Relaxed structures: P-4m2 InGaAs2(100) [zincblende (110)] on P-3m1 Mg3Nb6O11(01-12)

3 cells of InGaAs2(100) on 1 of Mg3Nb6O11(01-12), with [001] along [2-1-10]; the film is strained by +3.6% and +1.7% in the plane and −1.3% along its normal. The learned potential PET-MAD placed the film on the substrate, for up to three pairs of terminations. DFT then relaxed up to 6 Å on each side of the interface, with the rest of the substrate held and the rest of the film rigid, and the same atoms of each slab alone.

The interface (36 As, 18 Ga, 18 In, 24 Mg, 48 Nb and 88 O atoms), relaxed in r2SCAN+rVV10:
232
Lattice="6.0312 0 0 0 12.8281 0 0 0 61.44" pbc="T T F"
O 4.225 0.015 6.639
O 5.873 7.954 7.053
O 2.778 7.932 7.346
Nb 3.429 1.432 7.477
O 1.883 2.595 7.467
O 4.618 2.851 7.647
Nb 1.235 9.325 7.779
Nb 4.45 9.065 7.859
Mg 0.029 6.268 7.96
O 2.998 10.579 7.971
Mg 3.07 4.145 8.174
Nb 4.797 11.733 8.45
Mg 0.264 2.422 8.636
O 1.617 5.458 8.652
O 4.422 5.559 8.666
Nb 1.49 11.806 8.766
O 0.117 0.468 9.063
O 3.104 0.518 9.114
Nb 2.966 6.944 9.301
O 1.402 8.349 9.614
O 4.494 8.432 9.721
O 3.022 3.51 10.124
Nb 6.012 9.901 10.079
O 0.043 3.499 10.284
O 4.596 11.351 10.538
Nb 1.637 4.954 10.748
Nb 4.412 4.954 10.736
O 1.434 11.304 10.701
Mg 3.026 1.653 10.765
O 6.023 6.278 11.13
Mg 5.998 12.726 11.176
Nb 1.611 7.584 11.667
Nb 4.392 7.57 11.68
O 1.402 1.269 11.757
O 4.625 1.274 11.766
Mg 3.078 10.943 11.768
O 6.011 9.032 12.097
O 3.016 9.022 12.238
Nb 0 2.677 12.365
O 1.508 4.152 12.715
O 4.523 4.152 12.715
Nb 3.016 5.627 13.065
O 0 12.11 13.192
O 3.016 12.083 13.344
O 1.603 7.03 13.658
O 4.428 7.03 13.658
Mg 0 10.186 13.682
Nb 1.398 0.706 13.769
Nb 4.634 0.706 13.769
O 3.016 2.025 14.231
Mg 3.016 8.439 14.231
Nb 1.398 3.345 14.692
Nb 4.634 3.345 14.692
Mg 0 6.692 14.78
O 1.603 9.849 14.803
O 4.428 9.849 14.803
O 3.016 4.795 15.117
O 0 4.769 15.27
Nb 3.016 11.252 15.396
O 1.508 12.727 15.746
O 4.523 12.727 15.746
Nb 0 1.374 16.097
O 3.016 7.856 16.223
O 0 7.83 16.375
O 1.413 2.776 16.69
O 4.619 2.776 16.69
Mg 3.016 5.933 16.713
Nb 1.618 9.28 16.801
Nb 4.413 9.28 16.801
Mg 0 4.186 17.262
O 0 10.6 17.262
Nb 1.618 11.919 17.723
Nb 4.413 11.919 17.723
Mg 3.016 2.439 17.811
O 1.413 5.595 17.835
O 4.619 5.595 17.835
O 0 0.542 18.149
O 3.016 0.515 18.301
Nb 0 6.998 18.428
O 1.508 8.473 18.778
O 4.523 8.473 18.778
Nb 3.016 9.948 19.128
O 0 3.603 19.255
O 3.016 3.576 19.407
Mg 0 1.679 19.745
O 1.603 11.351 19.721
O 4.428 11.351 19.721
Nb 1.398 5.027 19.832
Nb 4.634 5.027 19.832
O 3.016 6.346 20.294
Mg 3.016 12.76 20.294
Nb 1.398 7.666 20.755
Nb 4.634 7.666 20.755
Mg 0 11.014 20.843
O 1.603 1.342 20.866
O 4.428 1.342 20.866
O 3.016 9.116 21.18
O 0 9.09 21.333
Nb 3.016 2.744 21.459
O 1.508 4.22 21.809
O 4.523 4.22 21.809
Nb 0 5.695 22.16
O 3.016 12.178 22.286
O 0 12.151 22.438
O 1.413 7.097 22.753
O 4.619 7.097 22.753
Mg 3.016 10.254 22.776
Nb 1.618 0.773 22.864
Nb 4.413 0.773 22.864
O 0 2.093 23.325
Mg 0 8.507 23.325
Nb 1.618 3.412 23.786
Nb 4.413 3.412 23.786
Mg 3.016 6.76 23.874
O 1.413 9.916 23.898
O 4.619 9.916 23.898
O 0 4.863 24.212
O 3.016 4.836 24.364
Nb 0 11.319 24.491
O 1.508 12.794 24.841
O 4.523 12.794 24.841
Nb 3.016 1.441 25.191
O 6.028 7.903 25.32
O 3.012 7.858 25.516
O 1.606 2.848 25.793
O 4.424 2.847 25.797
Mg 0.009 5.978 25.861
Nb 1.397 9.335 25.879
Nb 4.624 9.333 25.889
Mg 3.018 4.244 26.419
O 3.014 10.662 26.355
Nb 1.396 11.98 26.809
Nb 4.643 11.994 26.787
Mg 6.028 2.467 26.854
O 1.605 5.634 27.031
O 4.449 5.627 27.043
O 3.006 0.602 27.241
O 0.032 0.569 27.391
Nb 3.038 7.034 27.587
O 1.501 8.527 27.864
O 4.486 8.537 27.882
Nb 5.992 9.993 28.173
O 3.014 3.662 28.424
O 0.027 3.64 28.515
Mg 3.064 1.726 28.83
O 1.38 11.404 28.841
O 4.615 11.417 28.762
Nb 4.403 5.081 29.082
Nb 1.658 5.152 29.07
O 6.015 6.419 29.46
Mg 6.016 12.713 29.511
O 4.794 1.452 29.712
Nb 1.455 7.855 29.779
Mg 3.037 10.997 29.766
Nb 4.333 7.696 29.942
O 5.912 9.082 30.077
O 1.548 1.274 30.173
Nb 0.155 2.685 30.219
O 2.833 9.192 30.457
O 1.283 4.103 30.81
In 2.76 5.79 31.722
As 4.437 3.556 31.95
As 4.569 12.02 31.982
In 2.986 1.318 32.154
As 4.608 7.493 32.549
In 3.36 9.739 32.614
As 1.15 1.396 34.019
Ga 5.874 3.611 34.039
As 1.407 5.562 34.023
As 1.235 9.917 34.107
Ga 5.878 12.062 34.114
Ga 0.119 7.66 34.347
In 2.881 1.372 36.082
As 4.541 3.464 36.132
In 2.985 5.593 36.136
As 4.54 7.76 36.215
In 2.946 9.919 36.154
As 4.5 12.07 36.164
As 1.29 1.354 38.187
Ga 5.96 3.491 38.187
As 1.29 5.63 38.187
Ga 5.96 7.767 38.187
As 1.29 9.906 38.187
Ga 5.96 12.043 38.187
In 2.954 1.334 40.225
As 4.536 3.473 40.225
In 2.954 5.61 40.225
As 4.536 7.749 40.225
In 2.954 9.886 40.225
As 4.536 12.025 40.225
As 1.29 1.354 42.262
Ga 5.96 3.491 42.262
As 1.29 5.63 42.262
Ga 5.96 7.767 42.262
As 1.29 9.906 42.262
Ga 5.96 12.043 42.262
In 2.954 1.334 44.3
As 4.536 3.473 44.3
In 2.954 5.61 44.3
As 4.536 7.749 44.3
In 2.954 9.886 44.3
As 4.536 12.025 44.3
As 1.29 1.354 46.337
Ga 5.96 3.491 46.337
As 1.29 5.63 46.337
Ga 5.96 7.767 46.337
As 1.29 9.906 46.337
Ga 5.96 12.043 46.337
In 2.954 1.334 48.375
As 4.536 3.473 48.375
In 2.954 5.61 48.375
As 4.536 7.749 48.375
In 2.954 9.886 48.375
As 4.536 12.025 48.375
As 1.317 1.341 50.442
Ga 5.972 3.479 50.389
As 1.317 5.617 50.442
Ga 5.972 7.755 50.389
As 1.317 9.893 50.442
Ga 5.972 12.031 50.389
As 4.514 3.475 52.413
As 4.514 7.751 52.413
As 4.514 12.027 52.413
In 2.93 1.338 52.575
In 2.93 5.614 52.575
In 2.93 9.89 52.575
Ga 0.321 3.474 54.024
Ga 0.321 7.75 54.024
Ga 0.321 12.026 54.024
As 1.407 1.333 54.763
As 1.407 5.609 54.763
As 1.407 9.885 54.763

The strained slab of P-4m2 InGaAs2(100) [zincblende (110)] alone (36 As, 18 Ga and 18 In atoms), relaxed in r2SCAN+rVV10:
72
Lattice="6.0312 0 0 0 12.8281 0 0 0 36" pbc="T T F"
As 4.706 3.474 6.587
As 4.706 7.75 6.587
As 4.706 12.025 6.587
In 3.344 1.335 7.202
In 3.344 5.612 7.201
In 3.344 9.887 7.201
As 1.248 1.336 8.745
Ga 5.915 3.474 8.731
As 1.248 5.612 8.745
Ga 5.915 7.75 8.73
As 1.248 9.888 8.745
Ga 5.915 12.026 8.731
In 2.929 1.335 10.818
As 4.529 3.473 10.813
In 2.929 5.611 10.818
As 4.529 7.749 10.813
In 2.929 9.886 10.818
As 4.529 12.025 10.814
As 1.261 1.336 12.852
Ga 5.931 3.472 12.852
As 1.261 5.612 12.852
Ga 5.931 7.748 12.852
As 1.261 9.888 12.852
Ga 5.931 12.024 12.852
In 2.924 1.316 14.89
As 4.507 3.454 14.889
In 2.924 5.592 14.89
As 4.507 7.73 14.889
In 2.924 9.868 14.89
As 4.507 12.006 14.889
As 1.261 1.336 16.927
Ga 5.931 3.472 16.927
As 1.261 5.612 16.927
Ga 5.931 7.748 16.927
As 1.261 9.888 16.927
Ga 5.931 12.024 16.927
In 2.924 1.316 18.965
As 4.507 3.454 18.964
In 2.924 5.592 18.965
As 4.507 7.73 18.964
In 2.924 9.868 18.965
As 4.507 12.006 18.964
As 1.261 1.336 21.002
Ga 5.931 3.472 21.002
As 1.261 5.612 21.002
Ga 5.931 7.748 21.002
As 1.261 9.888 21.002
Ga 5.931 12.024 21.002
In 2.924 1.316 23.04
As 4.507 3.454 23.039
In 2.924 5.592 23.04
As 4.507 7.73 23.039
In 2.924 9.868 23.04
As 4.507 12.006 23.039
As 1.288 1.322 25.107
Ga 5.943 3.46 25.053
As 1.288 5.598 25.107
Ga 5.943 7.736 25.053
As 1.288 9.874 25.107
Ga 5.943 12.012 25.053
As 4.485 3.457 27.077
As 4.485 7.733 27.077
As 4.485 12.009 27.077
In 2.901 1.319 27.24
In 2.901 5.595 27.24
In 2.901 9.871 27.24
Ga 0.292 3.455 28.688
Ga 0.292 7.731 28.688
Ga 0.292 12.007 28.688
As 1.378 1.315 29.427
As 1.378 5.591 29.427
As 1.378 9.867 29.427

The interface (36 As, 18 Ga, 18 In, 24 Mg, 48 Nb and 88 O atoms), relaxed in r2SCAN+rVV10:
232
Lattice="6.0312 0 0 0 12.8281 0 0 0 61.44" pbc="T T F"
O 4.225 0.015 6.731
O 5.873 7.954 7.145
O 2.778 7.932 7.438
Nb 3.429 1.432 7.569
O 1.883 2.595 7.559
O 4.618 2.851 7.739
Nb 1.235 9.325 7.871
Nb 4.45 9.065 7.95
Mg 0.029 6.268 8.052
O 2.998 10.579 8.063
Mg 3.07 4.145 8.265
Nb 4.797 11.733 8.542
Mg 0.264 2.422 8.728
O 1.617 5.458 8.744
O 4.422 5.559 8.757
Nb 1.49 11.806 8.858
O 0.117 0.468 9.155
O 3.104 0.518 9.206
Nb 2.966 6.944 9.393
O 1.402 8.349 9.706
O 4.494 8.432 9.813
O 3.022 3.51 10.216
Nb 6.012 9.901 10.171
O 0.043 3.499 10.375
O 4.596 11.351 10.629
Nb 1.637 4.954 10.84
Nb 4.412 4.954 10.827
O 1.434 11.304 10.793
Mg 3.026 1.653 10.857
O 6.023 6.278 11.222
Mg 5.998 12.726 11.267
O 1.402 1.269 11.848
Nb 1.611 7.584 11.759
Nb 4.392 7.57 11.771
O 4.625 1.274 11.858
Mg 3.078 10.943 11.86
O 6.011 9.032 12.188
O 3.016 9.022 12.33
Nb 0 2.677 12.456
O 1.508 4.152 12.807
O 4.523 4.152 12.807
Nb 3.016 5.627 13.157
O 0 12.11 13.283
O 3.016 12.083 13.436
O 1.603 7.03 13.75
O 4.428 7.03 13.75
Mg 0 10.186 13.774
Nb 1.398 0.706 13.861
Nb 4.634 0.706 13.861
O 3.016 2.025 14.322
Mg 3.016 8.439 14.322
Nb 1.398 3.345 14.784
Nb 4.634 3.345 14.784
Mg 0 6.692 14.871
O 1.603 9.849 14.895
O 4.428 9.849 14.895
O 3.016 4.795 15.209
O 0 4.769 15.361
Nb 3.016 11.252 15.488
O 1.508 12.727 15.838
O 4.523 12.727 15.838
Nb 0 1.374 16.189
O 3.016 7.856 16.315
O 0 7.83 16.467
O 1.413 2.776 16.781
O 4.619 2.776 16.781
Mg 3.016 5.933 16.805
Nb 1.618 9.28 16.893
Nb 4.413 9.28 16.893
Mg 0 4.186 17.354
O 0 10.6 17.354
Nb 1.618 11.919 17.815
Nb 4.413 11.919 17.815
Mg 3.016 2.439 17.903
O 1.413 5.595 17.926
O 4.619 5.595 17.926
O 0 0.542 18.241
O 3.016 0.515 18.393
Nb 0 6.998 18.519
O 1.508 8.473 18.87
O 4.523 8.473 18.87
Nb 3.016 9.948 19.22
O 0 3.603 19.346
O 3.016 3.576 19.498
Mg 0 1.679 19.837
O 1.603 11.351 19.813
O 4.428 11.351 19.813
Nb 1.398 5.027 19.924
Nb 4.634 5.027 19.924
O 3.016 6.346 20.385
Mg 3.016 12.76 20.385
Nb 1.398 7.666 20.847
Nb 4.634 7.666 20.847
Mg 0 11.014 20.934
O 1.603 1.342 20.958
O 4.428 1.342 20.958
O 3.016 9.116 21.272
O 0 9.09 21.424
Nb 3.016 2.744 21.551
O 1.508 4.22 21.901
O 4.523 4.22 21.901
Nb 0 5.695 22.251
O 3.016 12.178 22.378
O 0 12.151 22.53
O 1.413 7.097 22.844
O 4.619 7.097 22.844
Mg 3.016 10.254 22.868
Nb 1.618 0.773 22.956
Nb 4.413 0.773 22.956
O 0 2.093 23.417
Mg 0 8.507 23.417
Nb 1.618 3.412 23.878
Nb 4.413 3.412 23.878
Mg 3.016 6.76 23.966
O 1.413 9.916 23.989
O 4.619 9.916 23.989
O 0 4.863 24.304
O 3.016 4.836 24.456
Nb 0 11.319 24.582
O 1.508 12.794 24.933
O 4.523 12.794 24.933
Nb 3.016 1.441 25.283
O 0.004 7.896 25.415
O 3.019 7.841 25.622
O 1.605 2.85 25.881
O 4.416 2.853 25.886
Mg 6.026 5.972 25.976
Nb 1.407 9.325 25.973
Nb 4.632 9.325 25.979
O 3.02 10.65 26.434
Mg 3.009 4.25 26.529
Mg 6.019 2.456 26.933
Nb 1.403 11.974 26.893
Nb 4.647 11.987 26.874
O 1.599 5.652 27.149
O 4.432 5.63 27.179
O 3.009 0.599 27.323
O 0.037 0.556 27.441
Nb 3.034 7.043 27.715
O 1.52 8.523 27.988
O 4.503 8.537 27.966
Nb 6.016 9.985 28.265
O 2.974 3.665 28.525
O 0 3.64 28.569
O 4.613 11.39 28.822
Mg 3.052 1.719 28.93
O 1.383 11.403 28.911
Nb 1.607 5.121 29.18
Nb 4.369 5.075 29.229
O 6.022 6.456 29.57
Mg 6.005 12.679 29.602
O 4.802 1.432 29.71
Nb 1.523 7.841 29.948
Mg 3.031 11.074 29.865
Nb 4.399 7.769 30.043
O 1.515 1.225 30.192
Nb 0.191 2.619 30.227
O 5.997 9.144 30.182
O 2.92 9.277 30.588
O 1.199 4.095 30.88
Ga 2.946 5.939 31.461
As 4.416 3.504 31.895
As 4.586 12.042 31.956
Ga 3.314 1.316 32.371
Ga 3.578 9.76 32.48
As 4.569 7.569 32.615
In 0.139 3.701 33.937
As 1.978 5.595 33.874
As 1.635 1.432 34.114
As 1.801 9.968 34.149
In 0.173 12.053 34.089
In 0.493 7.702 34.271
Ga 3.2 1.4 36.099
As 4.613 3.495 36.072
Ga 3.258 5.616 36.06
As 4.625 7.773 36.134
Ga 3.269 9.932 36.145
As 4.566 12.088 36.126
As 1.821 1.362 38.147
In 0.239 3.5 38.147
As 1.821 5.638 38.147
In 0.239 7.776 38.147
As 1.821 9.914 38.147
In 0.239 12.052 38.147
Ga 3.245 1.38 40.184
As 4.607 3.519 40.184
Ga 3.245 5.656 40.184
As 4.607 7.795 40.184
Ga 3.245 9.932 40.184
As 4.607 12.072 40.184
As 1.821 1.362 42.222
In 0.239 3.5 42.222
As 1.821 5.638 42.222
In 0.239 7.776 42.222
As 1.821 9.914 42.222
In 0.239 12.052 42.222
Ga 3.245 1.38 44.26
As 4.607 3.519 44.259
Ga 3.245 5.656 44.26
As 4.607 7.795 44.259
Ga 3.245 9.932 44.26
As 4.607 12.072 44.259
As 1.821 1.362 46.297
In 0.239 3.5 46.297
As 1.821 5.638 46.297
In 0.239 7.776 46.297
As 1.821 9.914 46.297
In 0.239 12.052 46.297
Ga 3.245 1.38 48.335
As 4.607 3.519 48.335
Ga 3.245 5.656 48.335
As 4.607 7.795 48.335
Ga 3.245 9.932 48.335
As 4.607 12.072 48.335
As 1.848 1.381 50.378
In 0.249 3.518 50.358
As 1.848 5.657 50.378
In 0.249 7.794 50.358
As 1.848 9.933 50.378
In 0.249 12.07 50.358
As 4.599 3.516 52.434
As 4.599 7.792 52.434
As 4.599 12.068 52.434
Ga 3.24 1.379 52.462
Ga 3.24 5.655 52.462
Ga 3.24 9.931 52.462
In 0.661 3.513 53.989
In 0.661 7.789 53.989
In 0.661 12.065 53.989
As 2.025 1.373 54.612
As 2.025 5.649 54.612
As 2.025 9.925 54.612

The strained slab of P-4m2 InGaAs2(100) [zincblende (110)] alone (36 As, 18 Ga and 18 In atoms), relaxed in r2SCAN+rVV10:
72
Lattice="6.0312 0 0 0 12.8281 0 0 0 36" pbc="T T F"
As 4.618 3.475 6.576
As 4.617 7.751 6.577
As 4.617 12.027 6.578
Ga 3.551 1.338 7.334
Ga 3.551 5.613 7.333
Ga 3.551 9.889 7.334
In 0.112 3.475 8.761
In 0.112 7.751 8.761
In 0.112 12.027 8.761
As 1.692 1.337 8.926
As 1.692 5.613 8.925
As 1.692 9.889 8.926
Ga 3.155 1.335 10.949
As 4.527 3.473 10.886
Ga 3.155 5.611 10.949
As 4.526 7.749 10.886
Ga 3.155 9.887 10.949
As 4.526 12.025 10.886
As 1.716 1.328 12.959
In 0.134 3.466 12.959
As 1.716 5.604 12.959
In 0.134 7.742 12.959
As 1.716 9.88 12.959
In 0.134 12.018 12.959
Ga 3.14 1.346 14.996
As 4.501 3.486 14.996
Ga 3.14 5.622 14.996
As 4.501 7.762 14.996
Ga 3.14 9.898 14.996
As 4.501 12.038 14.996
As 1.716 1.328 17.034
In 0.134 3.466 17.035
As 1.716 5.604 17.034
In 0.134 7.742 17.035
As 1.716 9.88 17.034
In 0.134 12.018 17.035
Ga 3.14 1.346 19.072
As 4.501 3.486 19.072
Ga 3.14 5.622 19.072
As 4.501 7.762 19.072
Ga 3.14 9.898 19.072
As 4.501 12.038 19.072
As 1.716 1.328 21.109
In 0.134 3.466 21.11
As 1.716 5.604 21.109
In 0.134 7.742 21.11
As 1.716 9.88 21.109
In 0.134 12.018 21.11
Ga 3.14 1.346 23.147
As 4.501 3.486 23.147
Ga 3.14 5.622 23.147
As 4.501 7.762 23.147
Ga 3.14 9.898 23.147
As 4.501 12.038 23.147
As 1.743 1.347 25.19
In 0.144 3.484 25.17
As 1.743 5.623 25.19
In 0.144 7.76 25.17
As 1.743 9.899 25.19
In 0.144 12.036 25.17
As 4.494 3.482 27.246
As 4.494 7.758 27.246
As 4.494 12.034 27.246
Ga 3.135 1.345 27.274
Ga 3.135 5.621 27.274
Ga 3.135 9.897 27.274
In 0.556 3.479 28.802
In 0.556 7.755 28.802
In 0.556 12.031 28.802
As 1.92 1.339 29.424
As 1.92 5.615 29.424
As 1.92 9.891 29.424
